Relaxed structures: Im-3m Li(110) on P63/mmc Zr3Al3C5(0001)

10 cells of Li(110) on 9 of Zr3Al3C5(0001), with [1-13] along [1-100]; the film is strained by +2.1% and +0.1% in the plane and −0.9% along its normal. The learned potential PET-MAD placed the film on the substrate, for up to three pairs of terminations. DFT then relaxed up to 6 Å on each side of the interface, with the rest of the substrate held and the rest of the film rigid, and the same atoms of each slab alone.

The interface (Al27C45Li50Zr27), relaxed in r2SCAN+rVV10:
149
Lattice="0 5.7924 0 -15.0492 -2.8962 0 0 0 38.4" pbc="T T F"
Al -11.704 -0.964 7.631
Al -8.36 -0.964 7.631
Al -5.016 -0.964 7.631
Al -13.376 1.932 7.631
Al -10.032 1.932 7.631
Al -6.688 1.932 7.631
Al -3.344 1.932 7.631
Al 0.001 1.932 7.631
Al -1.671 4.829 7.631
C -13.375 -0.001 8.067
C -10.031 -0.001 8.067
C -6.687 -0.001 8.067
C -3.343 -0.001 8.067
C -15.048 2.896 8.067
C -11.703 2.896 8.067
C -8.359 2.896 8.067
C -5.015 2.896 8.067
C -1.671 2.896 8.067
Zr -13.379 -1.931 9.85
Zr -10.034 -1.931 9.85
Zr -11.707 0.966 9.85
Zr -8.362 0.966 9.85
Zr -5.018 0.966 9.85
Zr -1.674 0.966 9.85
Zr -6.69 3.862 9.85
Zr -3.346 3.862 9.85
Zr -0.002 3.862 9.85
C -11.706 -0.967 11.059
C -8.362 -0.967 11.059
C -13.378 1.929 11.059
C -10.034 1.929 11.059
C -6.69 1.929 11.059
C -3.345 1.929 11.059
C -0.001 1.929 11.059
C -5.018 4.826 11.059
C -1.673 4.826 11.059
Zr -13.377 0 12.457
Zr -10.033 0 12.457
Zr -6.689 0 12.457
Zr -3.344 0 12.457
Zr 0 0 12.457
Zr -11.705 2.896 12.457
Zr -8.361 2.896 12.457
Zr -5.016 2.896 12.457
Zr -1.672 2.896 12.457
C -13.377 -1.931 13.842
C -10.033 -1.931 13.842
C -11.705 0.965 13.842
C -8.361 0.965 13.842
C -5.016 0.965 13.842
C -1.672 0.965 13.842
C -6.689 3.862 13.842
C -3.344 3.862 13.842
C 0 3.862 13.842
Zr -13.375 1.934 15.05
Zr -11.706 -0.962 15.05
Zr -8.357 -0.965 15.052
Zr -5.015 -0.959 15.052
Zr -10.03 1.93 15.057
Zr -6.685 1.928 15.062
Zr -3.348 1.929 15.063
Zr -0.004 1.931 15.059
Zr -1.678 4.832 15.052
C -3.356 0.002 16.638
C -13.37 0.008 16.692
C -10.03 0.007 16.692
C -6.678 -0.006 16.677
C -0.011 0.015 16.701
C -11.715 2.902 16.691
C -8.365 2.894 16.727
C -5.014 2.881 16.746
C -1.673 2.899 16.733
Al -13.383 -1.92 17.298
Al -10.054 -1.917 17.29
Al -8.339 0.94 17.309
Al -5.009 0.924 17.33
Al -1.715 0.941 17.317
Al -15.031 0.986 17.288
Al -11.699 0.974 17.298
Al -6.684 3.875 17.311
Al -3.35 3.902 17.314
Al -8.395 2.9 19.02
Al -1.642 2.915 19.009
Al -13.37 0.017 19.086
Al -10.037 0.006 19.097
Al -0.002 0.02 19.087
Al -11.716 2.909 19.092
Al -5.009 2.874 19.065
Al -6.692 -0.032 19.21
Al -3.357 -0.011 19.291
C -13.382 -1.911 19.377
C -10.047 -1.922 19.37
C -15.037 0.986 19.369
C -11.703 0.98 19.378
C -8.366 0.969 19.379
C -5.03 0.957 19.42
C -1.675 0.985 19.392
C -6.703 3.824 19.394
C -3.331 3.844 19.384
Li -7.002 2.006 20.833
Li -11.721 -0.951 20.889
Li -8.431 -1.034 20.916
Li -15.039 -0.914 20.857
Li -10.06 1.938 20.867
Li -13.385 1.952 20.884
Li -3.006 2.252 20.906
Li -1.573 4.838 20.915
Li -5.262 4.195 21.13
Li -4.915 0.851 21.544
Li -13.973 -1.946 23.644
Li -2.012 1.496 23.615
Li -7.92 2.776 23.648
Li -3.457 4.723 23.596
Li -6.495 -0.38 23.701
Li -9.476 0.189 23.652
Li -12.454 0.699 23.673
Li -10.947 3.334 23.667
Li -0.414 4.078 23.659
Li -4.981 2.283 23.812
Li -8.784 -1.482 26.138
Li -11.794 -0.903 26.138
Li -14.804 -0.324 26.138
Li -1.259 -0.034 26.138
Li -4.269 0.545 26.138
Li -7.279 1.124 26.138
Li -10.289 1.704 26.138
Li -13.299 2.283 26.138
Li -2.764 3.152 26.138
Li -5.774 3.731 26.138
Li -14.05 -1.915 28.539
Li -6.525 -0.467 28.539
Li -9.535 0.113 28.539
Li -12.545 0.692 28.539
Li -2.011 1.561 28.539
Li -5.02 2.14 28.539
Li -8.03 2.719 28.539
Li -11.04 3.298 28.539
Li -0.506 4.167 28.539
Li -3.515 4.747 28.539
Li -8.783 -1.479 30.887
Li -11.793 -0.899 30.887
Li -14.802 -0.32 30.887
Li -1.258 -0.031 30.887
Li -4.268 0.549 30.887
Li -7.278 1.128 30.887
Li -10.287 1.707 30.887
Li -13.297 2.286 30.887
Li -2.763 3.155 30.887
Li -5.773 3.735 30.887

The strained slab of Im-3m Li(110) alone (Li50), relaxed in r2SCAN+rVV10:
50
Lattice="0 5.7924 0 -15.0492 -2.8962 0 0 0 23.04" pbc="T T F"
Li -8.837 -1.471 6.774
Li -11.847 -0.892 6.774
Li -14.857 -0.312 6.774
Li -1.312 -0.023 6.774
Li -4.322 0.556 6.774
Li -7.332 1.136 6.774
Li -10.342 1.715 6.774
Li -13.352 2.294 6.774
Li -2.817 3.163 6.774
Li -5.827 3.742 6.774
Li -14.103 -1.907 9.121
Li -6.578 -0.458 9.121
Li -9.588 0.121 9.121
Li -12.598 0.7 9.121
Li -2.063 1.569 9.121
Li -5.073 2.148 9.121
Li -8.083 2.728 9.121
Li -11.093 3.307 9.121
Li -0.559 4.176 9.121
Li -3.568 4.755 9.121
Li -8.838 -1.475 11.517
Li -11.848 -0.896 11.517
Li -14.858 -0.317 11.517
Li -1.313 -0.027 11.517
Li -4.323 0.552 11.517
Li -7.333 1.132 11.517
Li -10.343 1.711 11.517
Li -13.353 2.29 11.517
Li -2.818 3.159 11.517
Li -5.828 3.738 11.517
Li -14.104 -1.908 13.918
Li -6.579 -0.459 13.918
Li -9.589 0.12 13.918
Li -12.599 0.699 13.918
Li -2.064 1.568 13.918
Li -5.074 2.147 13.918
Li -8.084 2.726 13.918
Li -11.094 3.306 13.918
Li -0.56 4.175 13.918
Li -3.569 4.754 13.918
Li -8.836 -1.471 16.266
Li -11.846 -0.892 16.266
Li -14.856 -0.313 16.266
Li -1.312 -0.023 16.266
Li -4.322 0.556 16.266
Li -7.332 1.135 16.266
Li -10.341 1.714 16.266
Li -13.351 2.294 16.266
Li -2.817 3.163 16.266
Li -5.827 3.742 16.266

The interface (Al27C45Li50Zr27), relaxed in r2SCAN+rVV10:
149
Lattice="0 5.7924 0 -15.0492 -2.8962 0 0 0 38.4" pbc="T T F"
Al -13.38 -0.002 7.577
Al -10.036 -0.002 7.577
Al -6.692 -0.002 7.577
Al -3.348 -0.002 7.577
Al -11.708 2.894 7.577
Al -8.364 2.894 7.577
Al -5.02 2.894 7.577
Al -1.675 2.894 7.577
Al -0.003 5.79 7.577
C -13.38 -1.933 7.778
C -11.708 0.963 7.778
C -8.364 0.963 7.778
C -5.02 0.963 7.778
C -1.675 0.963 7.778
C -10.036 3.859 7.778
C -6.692 3.859 7.778
C -3.348 3.859 7.778
C -0.003 3.859 7.778
Al -13.375 -1.93 9.744
Al -10.031 -1.93 9.744
Al -15.048 0.966 9.744
Al -11.703 0.966 9.744
Al -8.359 0.966 9.744
Al -5.015 0.967 9.744
Al -1.671 0.966 9.744
Al -6.687 3.863 9.744
Al -3.343 3.863 9.744
C -13.376 0.001 10.625
C -10.032 0.001 10.625
C -6.687 0.001 10.625
C -3.343 0.001 10.625
C 0.001 0.001 10.625
C -11.704 2.897 10.625
C -8.36 2.897 10.625
C -5.015 2.897 10.625
C -1.671 2.897 10.625
Zr -11.705 -0.965 12.049
Zr -8.361 -0.965 12.049
Zr -5.016 -0.965 12.049
Zr -13.377 1.931 12.049
Zr -10.033 1.931 12.049
Zr -6.689 1.931 12.049
Zr -3.344 1.931 12.049
Zr 0 1.931 12.049
Zr -1.672 4.827 12.049
C -13.377 -1.931 13.303
C -10.033 -1.931 13.303
C -11.705 0.965 13.303
C -8.361 0.965 13.303
C -5.016 0.965 13.303
C -1.672 0.965 13.303
C -6.689 3.862 13.303
C -3.344 3.862 13.303
C 0 3.862 13.303
Zr -13.377 -0.003 14.691
Zr -10.031 -0.004 14.694
Zr -6.688 -0.001 14.693
Zr -3.344 0.002 14.691
Zr -11.706 2.891 14.692
Zr -8.36 2.894 14.696
Zr -5.016 2.899 14.69
Zr -1.672 2.897 14.692
Zr 0 5.791 14.691
C -11.705 -0.972 16.076
C -8.362 -0.97 16.078
C -5.016 -0.959 16.076
C -13.377 1.926 16.075
C -10.034 1.924 16.077
C -6.688 1.932 16.079
C -3.344 1.937 16.075
C 0.001 1.93 16.075
C -1.671 4.83 16.075
Zr -13.38 -1.938 17.346
Zr -11.707 0.955 17.345
Zr -5.012 0.982 17.338
Zr -1.673 0.97 17.346
Zr -10.038 3.849 17.341
Zr -3.345 3.87 17.344
Zr 0.001 3.858 17.343
Zr -8.354 0.959 17.353
Zr -6.679 3.864 17.353
C -13.381 -0.01 18.9
C -10.048 -0.02 18.895
C -6.708 -0.002 18.889
C -3.327 0.027 18.883
C -15.042 2.893 18.892
C -11.705 2.88 18.9
C -8.36 2.865 18.916
C -5.013 2.932 18.876
C -1.672 2.896 18.899
Al -11.717 -0.986 19.625
Al -8.401 -1 19.596
Al -5.009 -0.89 19.609
Al -13.377 1.919 19.625
Al -10.044 1.903 19.624
Al -0.004 1.925 19.626
Al -3.365 1.961 19.638
Al -1.657 4.82 19.608
Al -6.661 1.934 19.657
Li -6.887 -0.482 21.543
Li -10.037 -0.079 21.491
Li -13.367 -0.002 21.478
Li -3.054 0.076 21.486
Li -8.375 2.752 21.49
Li -15.015 2.9 21.474
Li -11.703 2.864 21.491
Li -1.62 2.923 21.486
Li -4.552 3.487 21.683
Li -5.24 1.2 21.928
Li -12.218 -1.34 23.789
Li -10.737 1.288 23.807
Li -13.697 1.744 23.772
Li -0.181 1.898 23.765
Li -9.35 3.866 23.799
Li -1.753 4.948 23.81
Li -7.852 0.555 23.864
Li -3.275 2.25 23.916
Li -6.468 3.04 23.867
Li -4.815 -0.412 24.034
Li -14.553 -2.591 26.261
Li -7.028 -1.143 26.261
Li -10.038 -0.564 26.261
Li -13.048 0.015 26.261
Li -2.513 0.884 26.261
Li -5.523 1.463 26.261
Li -8.533 2.042 26.261
Li -11.543 2.622 26.261
Li -1.008 3.491 26.261
Li -4.018 4.07 26.261
Li -12.294 -1.576 28.662
Li -4.769 -0.128 28.662
Li -7.779 0.451 28.662
Li -10.789 1.031 28.662
Li -13.799 1.61 28.662
Li -0.255 1.9 28.662
Li -3.264 2.479 28.662
Li -6.274 3.058 28.662
Li -9.284 3.637 28.662
Li -1.76 5.085 28.662
Li -14.551 -2.588 31.01
Li -7.027 -1.14 31.01
Li -10.036 -0.561 31.01
Li -13.046 0.019 31.01
Li -2.512 0.888 31.01
Li -5.522 1.467 31.01
Li -8.531 2.046 31.01
Li -11.541 2.625 31.01
Li -1.007 3.494 31.01
Li -4.017 4.073 31.01
